Relaxed structures from a DFT study of the gas-phase addition MoO2Cl2 + CH3OH → MoO(CH3O)(OH)Cl2

They can include metastable forms and fragments. Learned potentials proposed many of the starting structures.

A free molecule (1 C, 2 Cl, 4 H, 1 Mo and 3 O atoms, singlet), relaxed in ωB97X-D3(BJ):
11
pbc="F F F"
Mo 0.523 0.579 0.83
C -0.937 -1.508 -0.767
H -1.763 -0.847 -1.078
H -1.325 -2.511 -0.536
H -0.185 -1.57 -1.571
O -0.333 -0.981 0.393
Cl -1.543 1.586 0.546
Cl 2.171 -0.131 -0.637
O 1.247 2.279 0.614
H 1.253 2.802 -0.197
O 0.891 0.301 2.403

The reactants' complex (1 C, 2 Cl, 4 H, 1 Mo and 3 O atoms, singlet), relaxed in ωB97X-D3(BJ):
11
pbc="F F F"
Mo 0.637 0.785 1.333
Cl 2.738 0.142 0.668
Cl -0.996 -0.547 2.196
O 1.059 1.632 2.693
O -0.009 1.93 0.321
C -0.944 -0.627 -1.28
H -1.789 -0.69 -0.583
H -0.972 0.342 -1.802
H -1.003 -1.457 -2
O 0.249 -0.745 -0.489
H 1.03 -0.767 -1.057
